Relaxed structures from a DFT study of an O vacancy near the interface of SiO2 on the polar faces of GaN

They can include metastable forms and reference structures, such as a clean host or a free molecule. Learned potentials proposed many of the starting structures, and made any amorphous part.

A periodic cell (Ga79H6N75O72Si33, charge +1, net moment 1 μB), relaxed in r2SCAN:
265
Lattice="11.4786 0 0 -0.4415 11.4701 0 0.483 -0.349 25.1699" pbc="T T T"
N 2.301 8.855 0.437
N 8.456 7.205 0.515
N 4.591 11.122 0.609
N 9.379 4.188 0.709
N 3.219 5.74 0.723
N 0.114 6.487 0.722
N 5.408 8.016 0.692
N 1.886 0.469 0.848
N 6.247 4.885 0.752
N 10.706 9.569 0.831
N 10.311 1.193 0.913
N 7.195 1.931 0.905
N 1.006 3.475 0.856
N 7.718 10.361 0.853
N 4.108 2.729 0.973
Ga 4.069 9.354 1.214
Ga 3.715 0.889 1.349
Ga 8.011 5.436 1.27
Ga 1.877 7.07 1.262
Ga 10.249 7.74 1.254
Ga 7.196 8.553 1.325
Ga 1.027 10.095 1.312
Ga 6.755 0.119 1.389
Ga 8.975 2.437 1.439
Ga 2.76 4.002 1.437
Ga 11.118 4.746 1.365
Ga 4.996 6.207 1.371
Ga 0.561 1.709 1.501
Ga 5.878 3.191 1.53
Ga 9.451 10.894 1.497
N 4.087 9.321 3.222
N 3.673 0.894 3.336
N 11.14 4.726 3.331
N 8.057 5.495 3.268
N 4.984 6.257 3.317
N 1.893 7.051 3.252
N 10.246 7.779 3.251
N 7.187 8.538 3.286
N 1.016 10.074 3.282
N 6.75 0.126 3.357
N 0.579 1.682 3.428
N 8.949 2.439 3.398
N 5.868 3.192 3.449
N 2.762 3.981 3.376
N 9.414 10.849 3.426
Ga 3.212 5.776 3.942
Ga 0.115 6.526 3.901
Ga 8.503 7.26 3.936
Ga 5.408 8.052 3.914
Ga 2.343 8.82 3.924
Ga 10.739 9.543 3.945
Ga 1.907 0.379 3.96
Ga 10.284 1.173 4.023
Ga 7.192 1.904 4.018
Ga 4.082 2.683 3.998
Ga 0.995 3.479 3.997
Ga 9.37 4.238 3.971
Ga 6.313 4.999 3.983
Ga 7.632 10.317 3.97
Ga 4.539 11.082 3.955
N 1.889 0.379 5.925
N 0.993 3.464 5.939
N 9.366 4.228 5.936
N 6.304 5 5.939
N 3.225 5.766 5.894
N 0.121 6.521 5.884
N 8.503 7.266 5.909
N 5.419 8.047 5.894
N 2.343 8.829 5.895
N 10.742 9.558 5.91
N 7.634 10.321 5.939
N 4.54 11.089 5.927
N 10.286 1.159 5.982
N 7.185 1.916 5.968
N 4.08 2.693 5.956
Ga 3.647 0.894 6.545
Ga 2.754 3.997 6.543
Ga 11.139 4.734 6.531
Ga 1.903 7.038 6.499
Ga 10.266 7.79 6.532
Ga 9.414 10.821 6.542
Ga 6.748 0.129 6.562
Ga 0.591 1.671 6.554
Ga 8.951 2.437 6.568
Ga 5.861 3.213 6.559
Ga 8.053 5.498 6.6
Ga 4.98 6.27 6.565
Ga 7.181 8.537 6.554
Ga 4.106 9.307 6.561
Ga 1.012 10.078 6.572
N 1.924 7.042 8.434
N 6.752 0.137 8.528
N 3.634 0.902 8.502
N 0.616 1.672 8.534
N 8.956 2.41 8.535
N 5.856 3.214 8.516
N 2.727 4.012 8.489
N 11.124 4.716 8.485
N 4.987 6.264 8.537
N 10.257 7.8 8.496
N 7.188 8.538 8.524
N 4.118 9.308 8.544
N 9.428 10.805 8.525
N 8.04 5.483 8.579
N 1.008 10.089 8.567
Ga 0.154 6.522 8.994
Ga 10.313 1.139 9.085
Ga 7.175 1.935 9.15
Ga 4.052 2.724 9.055
Ga 0.983 3.483 9.148
Ga 2.331 8.789 9.14
Ga 7.644 10.323 9.125
Ga 4.527 11.126 9.105
Ga 1.911 0.392 9.223
Ga 9.374 4.194 9.167
Ga 6.259 4.975 9.239
Ga 3.212 5.773 9.172
Ga 8.507 7.273 9.184
Ga 5.449 8.02 9.194
Ga 10.744 9.535 9.208
N 3.976 2.762 10.942
N 0.211 6.537 10.861
N 7.134 1.944 11.103
N 9.351 4.169 11.13
N 3.211 5.767 11.101
N 2.36 8.804 11.1
N 7.693 10.366 11.07
N 4.489 11.157 11.084
N 0.872 3.455 11.158
N 8.501 7.273 11.16
N 5.468 8.051 11.22
N 1.892 0.426 11.298
N 6.204 4.951 11.259
N 10.766 9.508 11.297
Ga 4.118 9.345 11.486
Ga 0.435 1.651 11.645
Ga 11.096 4.869 11.609
Ga 6.742 0.148 11.667
Ga 5.7 3.121 11.74
Ga 10.333 7.594 11.688
Ga 9.432 10.827 11.674
Ga 3.731 1.06 11.751
Ga 2.711 4.003 11.78
Ga 7.993 5.474 11.77
Ga 1.882 7.001 11.791
Ga 8.774 2.523 11.946
Ga 7.244 8.595 11.869
Ga 1.102 10.039 11.921
Ga 4.898 6.268 11.962
N 10.269 1.063 12.476
O 10.611 6.104 13.045
O 4.873 2.047 13.202
H 2.66 3.905 13.302
H 1.651 6.941 13.296
O 6.097 11.198 13.38
O 8.162 5.377 13.558
O 8.388 2.279 13.723
O 7.447 8.926 13.656
O 1.434 9.845 13.686
O 4.792 6.405 13.778
Si 9.502 1.197 14.146
Si 9.585 5.646 14.239
Si 7.051 10.342 14.346
O 8.485 11.189 14.51
Si 4.955 2.441 14.81
O 6.013 3.687 14.855
O 10.155 4.306 14.908
O 3.127 8.087 14.879
Si 2.38 9.521 14.951
O 3.569 10.642 14.95
Si 3.915 6.687 15.111
O 10.55 1.741 15.241
O 3.497 2.902 15.33
O 2.816 5.483 15.29
O 9.618 6.879 15.277
O 0.98 3.49 15.631
O 5.457 1.211 15.718
O 6.144 10.269 15.693
Si 10.888 3.226 15.856
Si 2.485 4.026 15.916
O 7.37 5.866 16.02
Si 4.759 11.092 15.967
Si 6.76 4.342 16.142
O 1.544 9.596 16.314
Si 8.507 6.978 16.44
O 4.77 6.805 16.522
O 7.886 3.308 16.661
O 8.172 8.556 16.65
O 10.501 9.874 16.841
O 5.612 4.462 17.285
O 10.336 3.306 17.388
O 2.585 4.132 17.499
Si 0.49 9.596 17.515
Si 9.027 9.665 17.491
O 4.255 10.807 17.472
O 8.126 11 17.656
Si 5.257 5.952 17.844
O 9.114 6.507 17.86
Si 8.809 3.208 18
O 0.52 8.162 18.287
O 0.893 10.794 18.545
O 6.596 6.442 18.669
O 8.562 1.837 18.795
Si 2.733 4.872 18.913
O 4.045 5.833 18.897
Si 4.882 -0.181 19.013
Si 8.013 0.331 18.975
O 8.371 4.378 19.04
Si 8.133 5.985 19.047
O 9.382 9.215 19.009
O 6.424 0.277 19.13
O 1.444 5.801 19.214
O 3.986 1.149 19.266
Si 0.982 7.306 19.592
O 2.918 3.654 19.937
O 4.034 10.039 19.989
Si 1.196 -0.134 20.076
O 2.259 8.058 20.232
O 1.643 1.41 20.28
Si 3.129 2.097 20.279
O 8.157 11.104 20.322
O 8.591 6.619 20.45
Si 9.429 10.115 20.368
O 10.702 11.096 20.516
O 11.218 7.157 20.643
Si 2.878 9.379 20.935
O 1.703 10.483 21.061
Si 9.756 7.37 21.295
O 9.444 8.953 21.476
O 3.965 2.189 21.657
O 5.346 0.033 22.33
O 3.252 8.925 22.458
Si 4.834 1.475 22.799
O 9.656 6.752 22.816
O 5.73 8.958 23.413
O 4.92 4.464 23.513
O 11.062 4.589 23.547
O 1.126 7.645 23.507
O 6.052 2.233 23.568
O 9.774 2.225 23.627
O 8.367 4.419 23.642
O 2.326 5.035 23.567
O 1.119 1.187 23.732
O 6.971 6.557 23.656
O 7.79 -0.25 23.808
O 4.274 6.907 23.804
O 8.318 8.629 23.844
Si 2.296 8.698 23.77
O 9.914 10.645 23.832
Ga 5.602 10.7 23.776
O 3.7 1.04 23.948
Ga 0.763 5.897 23.925
Si 8.527 7.041 23.94
O 1.651 10.198 23.872
Ga 6.606 3.999 23.965
Ga 10.854 0.889 24.103
Si 9.793 3.765 24.05
Si 3.776 5.378 24.092
Si 5.735 7.555 24.088
Si 8.446 10.164 24.248
Si 2.314 0.279 24.254
H 7.649 1.55 25.048
H 1.498 3.074 25.001
H 11.131 9.34 24.983
H 4.671 2.403 25.127

A periodic cell (Ga79H6N75O72Si33), relaxed in r2SCAN:
265
Lattice="11.4786 0 0 -0.4415 11.4701 0 0.483 -0.349 25.1699" pbc="T T T"
N 2.308 8.853 0.429
N 8.461 7.203 0.51
N 4.598 11.121 0.603
N 9.386 4.186 0.697
N 6.255 4.883 0.746
N 3.227 5.737 0.716
N 0.121 6.484 0.715
N 5.414 8.015 0.686
N 1.893 0.467 0.84
N 1.014 3.474 0.847
N 10.712 9.566 0.82
N 7.722 10.361 0.844
N 10.317 1.192 0.902
N 7.201 1.929 0.896
N 4.118 2.727 0.966
Ga 4.076 9.353 1.215
Ga 3.721 0.888 1.35
Ga 8.02 5.433 1.273
Ga 1.884 7.067 1.263
Ga 10.256 7.738 1.254
Ga 7.202 8.552 1.325
Ga 1.033 10.093 1.309
Ga 6.762 0.12 1.391
Ga 8.981 2.436 1.436
Ga 2.768 3.999 1.436
Ga 11.125 4.743 1.365
Ga 5.004 6.204 1.371
Ga 0.567 1.708 1.496
Ga 5.888 3.189 1.531
Ga 9.458 10.892 1.491
N 1.902 7.046 3.245
N 10.254 7.774 3.243
N 4.096 9.318 3.215
N 3.684 0.891 3.328
N 11.146 4.721 3.323
N 8.067 5.488 3.263
N 4.994 6.252 3.312
N 7.196 8.534 3.279
N 1.026 10.069 3.271
N 6.759 0.124 3.351
N 0.588 1.678 3.415
N 8.958 2.436 3.385
N 5.88 3.188 3.445
N 2.773 3.977 3.369
N 9.423 10.844 3.413
Ga 3.221 5.771 3.944
Ga 0.123 6.52 3.903
Ga 8.512 7.254 3.938
Ga 5.417 8.048 3.917
Ga 2.351 8.816 3.924
Ga 10.747 9.54 3.942
Ga 1.915 0.375 3.958
Ga 10.293 1.169 4.022
Ga 7.207 1.902 4.026
Ga 4.093 2.679 4.001
Ga 1.004 3.474 3.997
Ga 9.379 4.229 3.98
Ga 6.323 4.995 3.99
Ga 7.642 10.314 3.972
Ga 4.549 11.079 3.956
N 1.901 0.373 5.908
N 1.003 3.46 5.928
N 9.375 4.214 5.937
N 6.315 4.993 5.94
N 3.237 5.761 5.889
N 0.131 6.514 5.876
N 8.512 7.256 5.904
N 5.429 8.041 5.888
N 2.355 8.821 5.887
N 10.753 9.551 5.895
N 7.643 10.315 5.928
N 4.552 11.084 5.92
N 10.298 1.152 5.96
N 7.205 1.912 5.968
N 4.095 2.688 5.951
Ga 3.655 0.888 6.544
Ga 2.762 3.989 6.543
Ga 11.147 4.725 6.536
Ga 1.911 7.031 6.5
Ga 10.276 7.786 6.531
Ga 9.427 10.822 6.55
Ga 6.761 0.126 6.566
Ga 0.596 1.662 6.562
Ga 8.978 2.415 6.605
Ga 5.878 3.204 6.57
Ga 8.068 5.485 6.611
Ga 4.992 6.264 6.571
Ga 7.194 8.532 6.555
Ga 4.117 9.303 6.563
Ga 1.021 10.075 6.567
N 1.932 7.035 8.431
N 6.763 0.136 8.522
N 3.649 0.896 8.493
N 0.633 1.664 8.497
N 5.875 3.204 8.523
N 2.741 4.008 8.481
N 11.13 4.71 8.481
N 4.999 6.259 8.539
N 10.268 7.787 8.486
N 7.198 8.529 8.517
N 4.13 9.303 8.539
N 1.021 10.082 8.548
N 9.44 10.793 8.49
N 8.996 2.377 8.555
N 8.055 5.469 8.586
Ga 0.16 6.512 8.996
Ga 4.064 2.718 9.053
Ga 0.989 3.463 9.139
Ga 2.338 8.787 9.136
Ga 7.664 10.322 9.113
Ga 4.541 11.125 9.104
Ga 1.915 0.394 9.213
Ga 7.211 1.929 9.167
Ga 9.386 4.163 9.186
Ga 6.271 4.968 9.248
Ga 3.22 5.764 9.173
Ga 8.52 7.266 9.186
Ga 5.463 8.017 9.2
Ga 10.749 9.533 9.195
Ga 10.367 1.094 9.253
N 3.979 2.76 10.938
N 0.21 6.54 10.863
N 7.148 1.949 11.123
N 0.862 3.442 11.135
N 3.213 5.759 11.1
N 2.367 8.802 11.093
N 7.711 10.385 11.052
N 4.495 11.161 11.08
N 9.348 4.16 11.154
N 8.507 7.277 11.16
N 5.484 8.057 11.224
N 1.885 0.427 11.274
N 6.207 4.952 11.266
N 10.764 9.524 11.263
Ga 0.296 1.6 11.507
Ga 4.126 9.348 11.477
Ga 9.483 10.985 11.52
Ga 11.101 4.863 11.606
Ga 6.755 0.146 11.664
Ga 3.704 1.054 11.729
Ga 5.701 3.114 11.741
Ga 10.34 7.621 11.679
Ga 2.686 3.983 11.768
Ga 8.001 5.475 11.774
Ga 1.886 7.001 11.783
Ga 7.277 8.63 11.869
Ga 1.091 10.05 11.891
Ga 8.784 2.509 12.02
Ga 4.9 6.27 11.959
N 10.227 1.085 12.617
O 10.617 6.108 13.053
O 4.864 2.064 13.208
H 2.647 3.914 13.294
H 1.667 6.94 13.29
O 6.094 11.206 13.38
O 8.161 5.396 13.567
O 7.445 8.944 13.664
O 1.416 9.825 13.663
O 8.341 2.299 13.799
O 4.767 6.414 13.781
Si 9.456 1.208 14.233
Si 9.587 5.663 14.242
Si 7.035 10.353 14.363
O 8.42 11.22 14.649
Si 4.938 2.45 14.81
O 5.987 3.703 14.88
O 10.143 4.334 14.948
O 3.108 8.096 14.902
Si 2.35 9.527 14.936
O 3.525 10.661 14.948
Si 3.892 6.694 15.112
O 3.478 2.907 15.338
O 2.794 5.489 15.304
O 9.603 6.899 15.283
O 10.481 1.762 15.357
O 5.435 1.215 15.72
O 0.956 3.497 15.676
O 6.087 10.246 15.688
Si 10.858 3.252 15.904
Si 2.467 4.028 15.924
O 7.347 5.881 16.031
Si 4.726 11.096 15.957
Si 6.744 4.354 16.158
O 1.508 9.612 16.3
Si 8.489 6.991 16.44
O 4.747 6.81 16.529
O 7.871 3.328 16.689
O 8.149 8.567 16.662
O 10.474 9.899 16.85
O 5.605 4.477 17.312
O 10.318 3.372 17.444
O 2.592 4.133 17.51
Si 0.466 9.615 17.508
Si 8.997 9.686 17.491
O 4.228 10.821 17.471
O 8.092 11.016 17.67
Si 5.239 5.969 17.852
O 9.091 6.515 17.865
Si 8.788 3.237 18.03
O 0.499 8.179 18.281
O 0.881 10.806 18.544
O 6.572 6.473 18.681
O 8.545 1.857 18.818
Si 2.722 4.883 18.917
O 4.03 5.849 18.912
Si 4.859 -0.162 19.004
Si 7.989 0.352 18.987
O 9.355 9.233 19.012
O 6.399 0.299 19.139
O 8.33 4.4 19.073
Si 8.106 6.009 19.055
O 1.428 5.813 19.205
O 3.964 1.171 19.254
Si 0.966 7.319 19.58
O 2.895 3.671 19.954
O 4.011 10.062 19.986
Si 1.18 -0.124 20.075
O 2.246 8.068 20.219
O 1.633 1.417 20.289
Si 3.116 2.111 20.28
O 8.134 11.119 20.332
Si 9.41 10.134 20.367
O 8.571 6.651 20.453
O 10.682 11.119 20.507
O 11.205 7.171 20.635
Si 2.861 9.387 20.928
O 1.677 10.482 21.062
Si 9.746 7.388 21.293
O 9.443 8.973 21.478
O 3.97 2.19 21.648
O 5.346 0.031 22.33
O 3.249 8.924 22.445
Si 4.836 1.476 22.793
O 9.656 6.761 22.81
O 5.728 8.957 23.407
O 4.927 4.465 23.506
O 11.064 4.595 23.533
O 1.133 7.643 23.498
O 6.057 2.234 23.558
O 9.787 2.228 23.611
O 8.371 4.416 23.63
O 2.333 5.034 23.56
O 1.123 1.181 23.719
O 6.974 6.557 23.651
O 7.793 -0.251 23.795
O 4.278 6.907 23.796
O 8.317 8.629 23.838
Si 2.303 8.696 23.766
O 9.915 10.646 23.822
Ga 5.605 10.7 23.778
O 3.7 1.047 23.94
Ga 0.77 5.896 23.924
Si 8.53 7.043 23.939
O 1.661 10.197 23.864
Si 9.799 3.767 24.042
Ga 6.612 3.998 23.965
Ga 10.859 0.888 24.098
Si 3.782 5.377 24.089
Si 5.738 7.556 24.085
Si 2.319 0.279 24.249
Si 8.448 10.165 24.243
H 7.653 1.548 25.039
H 1.507 3.076 24.993
H 11.138 9.335 24.973
H 4.682 2.402 25.12

A periodic cell (Ga79H6N75O72Si33, charge -1, net moment 1 μB), relaxed in r2SCAN:
265
Lattice="11.4786 0 0 -0.4415 11.4701 0 0.483 -0.349 25.1699" pbc="T T T"
N 2.308 8.851 0.419
N 8.463 7.202 0.503
N 4.599 11.119 0.595
N 9.387 4.185 0.688
N 6.257 4.88 0.737
N 3.229 5.735 0.706
N 0.122 6.482 0.706
N 5.416 8.013 0.677
N 1.893 0.467 0.83
N 1.015 3.472 0.839
N 10.713 9.565 0.811
N 7.723 10.36 0.835
N 10.319 1.191 0.894
N 7.203 1.928 0.887
N 4.12 2.725 0.956
Ga 4.077 9.351 1.213
Ga 3.722 0.887 1.347
Ga 8.022 5.432 1.272
Ga 1.885 7.064 1.26
Ga 10.258 7.737 1.253
Ga 7.204 8.551 1.324
Ga 1.033 10.092 1.306
Ga 6.763 0.119 1.389
Ga 8.982 2.434 1.434
Ga 2.77 3.996 1.432
Ga 11.126 4.741 1.363
Ga 5.005 6.202 1.367
Ga 0.569 1.707 1.494
Ga 5.889 3.187 1.527
Ga 9.459 10.891 1.488
N 1.903 7.042 3.235
N 10.255 7.771 3.235
N 4.097 9.314 3.203
N 6.761 0.122 3.342
N 3.685 0.888 3.317
N 11.147 4.719 3.315
N 8.067 5.485 3.256
N 4.996 6.248 3.302
N 7.198 8.531 3.27
N 1.026 10.067 3.261
N 0.589 1.676 3.407
N 8.959 2.433 3.378
N 5.881 3.185 3.436
N 2.774 3.973 3.36
N 9.424 10.842 3.404
Ga 3.223 5.768 3.944
Ga 0.125 6.518 3.905
Ga 8.513 7.251 3.94
Ga 5.419 8.044 3.916
Ga 2.352 8.812 3.921
Ga 10.748 9.537 3.944
Ga 1.918 0.372 3.958
Ga 10.294 1.166 4.022
Ga 7.208 1.899 4.027
Ga 4.094 2.675 4.002
Ga 1.006 3.472 3.996
Ga 9.38 4.226 3.981
Ga 6.323 4.992 3.991
Ga 7.644 10.311 3.974
Ga 4.55 11.076 3.954
N 1.904 0.367 5.899
N 4.096 2.683 5.944
N 1.005 3.458 5.92
N 9.376 4.211 5.931
N 6.316 4.99 5.934
N 3.239 5.756 5.881
N 0.132 6.511 5.869
N 8.513 7.252 5.897
N 5.432 8.036 5.873
N 2.356 8.816 5.871
N 10.754 9.547 5.888
N 7.645 10.312 5.921
N 4.554 11.08 5.904
N 10.299 1.149 5.953
N 7.205 1.908 5.961
Ga 2.765 3.986 6.546
Ga 11.149 4.722 6.538
Ga 1.915 7.03 6.505
Ga 10.276 7.783 6.535
Ga 6.758 0.12 6.571
Ga 3.659 0.879 6.55
Ga 0.6 1.657 6.56
Ga 8.979 2.411 6.607
Ga 5.878 3.201 6.573
Ga 8.068 5.483 6.615
Ga 4.993 6.264 6.579
Ga 7.191 8.528 6.562
Ga 4.119 9.298 6.562
Ga 1.025 10.067 6.571
Ga 9.429 10.819 6.555
N 1.936 7.032 8.424
N 6.761 0.128 8.514
N 3.655 0.883 8.487
N 0.637 1.66 8.485
N 8.995 2.375 8.548
N 5.875 3.202 8.519
N 2.743 4 8.476
N 11.131 4.706 8.477
N 4.998 6.258 8.532
N 10.267 7.782 8.483
N 7.194 8.524 8.51
N 4.132 9.293 8.505
N 1.025 10.073 8.535
N 9.445 10.792 8.49
N 8.054 5.465 8.582
Ga 0.167 6.511 8.998
Ga 4.064 2.704 9.054
Ga 0.991 3.457 9.139
Ga 7.663 10.316 9.109
Ga 4.537 11.087 9.138
Ga 1.917 0.381 9.207
Ga 7.208 1.92 9.166
Ga 9.385 4.159 9.19
Ga 3.223 5.762 9.175
Ga 8.513 7.266 9.19
Ga 5.443 8.03 9.238
Ga 2.364 8.788 9.164
Ga 10.757 9.529 9.198
Ga 10.371 1.094 9.255
Ga 6.265 4.97 9.254
N 3.974 2.749 10.938
N 0.209 6.526 10.862
N 7.705 10.377 11.042
N 7.154 1.947 11.114
N 0.861 3.43 11.13
N 3.215 5.747 11.097
N 2.37 8.792 11.075
N 4.501 11.142 11.069
N 9.35 4.152 11.155
N 8.513 7.269 11.162
N 5.487 8.039 11.2
N 1.878 0.413 11.257
N 6.207 4.941 11.267
N 10.762 9.517 11.259
Ga 0.287 1.579 11.484
Ga 9.469 10.947 11.548
Ga 6.733 0.134 11.64
Ga 11.105 4.854 11.603
Ga 3.712 1.017 11.684
Ga 5.7 3.105 11.738
Ga 10.344 7.615 11.668
Ga 2.687 3.976 11.767
Ga 7.999 5.468 11.773
Ga 1.899 7.018 11.768
Ga 4.904 6.293 11.946
Ga 7.244 8.615 11.85
Ga 4.113 9.337 11.875
Ga 1.116 10.023 11.879
Ga 8.782 2.494 12.016
N 10.227 1.062 12.616
O 10.629 6.093 13.059
O 4.877 2.092 13.212
H 2.622 3.909 13.294
H 1.675 6.92 13.277
O 6.625 -0.127 13.396
O 8.166 5.399 13.571
O 7.448 8.994 13.639
O 1.374 9.819 13.675
O 8.385 2.329 13.811
O 4.756 6.412 13.783
Si 9.476 1.212 14.236
Si 9.591 5.668 14.243
Si 7.051 10.398 14.351
O 8.449 11.232 14.697
Si 4.948 2.46 14.807
O 5.999 3.711 14.899
Si 2.341 9.534 14.926
O 10.139 4.361 14.996
O 3.087 8.097 14.963
O 3.496 10.687 14.977
Si 3.891 6.702 15.113
O 3.488 2.916 15.342
O 2.794 5.498 15.323
O 9.597 6.92 15.275
O 10.508 1.773 15.356
O 5.432 1.228 15.732
O 0.963 3.512 15.694
O 6.081 10.26 15.661
Si 10.867 3.259 15.916
Si 2.477 4.034 15.927
O 7.358 5.879 16.047
Si 4.724 11.107 15.95
Si 6.756 4.353 16.173
O 1.492 9.632 16.297
Si 8.494 6.998 16.439
O 4.76 6.803 16.532
O 7.881 3.325 16.707
O 8.14 8.57 16.674
O 10.459 9.916 16.863
O 5.624 4.475 17.337
O 10.331 3.359 17.463
O 2.613 4.126 17.518
Si 0.459 9.629 17.501
Si 8.983 9.695 17.497
O 4.259 10.823 17.478
O 8.071 11.02 17.691
Si 5.249 5.971 17.855
O 9.102 6.524 17.866
Si 8.8 3.237 18.044
O 0.492 8.193 18.282
O 0.875 10.817 18.546
O 6.581 6.481 18.689
O 8.552 1.863 18.843
Si 2.731 4.888 18.915
O 4.04 5.852 18.92
Si 4.863 -0.15 19.005
Si 7.985 0.361 19.008
O 9.346 9.24 19.018
O 8.346 4.408 19.081
Si 8.116 6.016 19.053
O 6.396 0.325 19.176
O 3.955 1.178 19.245
O 1.436 5.824 19.191
Si 0.969 7.327 19.57
O 2.89 3.682 19.965
O 4.009 10.075 19.99
Si 1.178 -0.116 20.075
O 2.249 8.076 20.212
O 1.633 1.424 20.295
Si 3.115 2.119 20.276
Si 9.411 10.139 20.372
O 8.133 11.122 20.351
O 8.579 6.659 20.453
O 10.68 11.13 20.51
O 11.214 7.169 20.633
Si 2.86 9.395 20.926
O 1.673 10.486 21.061
Si 9.757 7.392 21.292
O 9.462 8.977 21.481
O 3.979 2.19 21.639
O 5.347 0.027 22.329
O 3.248 8.925 22.44
Si 4.839 1.473 22.787
O 9.664 6.762 22.808
O 5.732 8.955 23.397
O 6.06 2.232 23.549
O 4.929 4.463 23.497
O 11.066 4.594 23.523
O 2.336 5.036 23.548
O 1.135 7.642 23.489
O 9.792 2.227 23.599
O 8.373 4.41 23.616
O 6.979 6.557 23.642
O 1.123 1.179 23.708
O 7.795 -0.254 23.783
O 4.283 6.904 23.785
O 8.32 8.63 23.828
Si 2.303 8.696 23.762
O 9.916 10.647 23.812
Ga 5.606 10.696 23.778
O 3.697 1.05 23.928
Ga 0.771 5.894 23.921
Si 8.534 7.044 23.935
O 1.661 10.198 23.855
Si 9.801 3.765 24.035
Ga 6.614 3.997 23.962
Ga 10.86 0.888 24.095
Si 3.785 5.376 24.082
Si 5.742 7.555 24.079
Si 2.319 0.278 24.242
Si 8.45 10.165 24.236
H 7.655 1.546 25.031
H 1.507 3.074 24.985
H 11.138 9.333 24.964
H 4.682 2.4 25.111
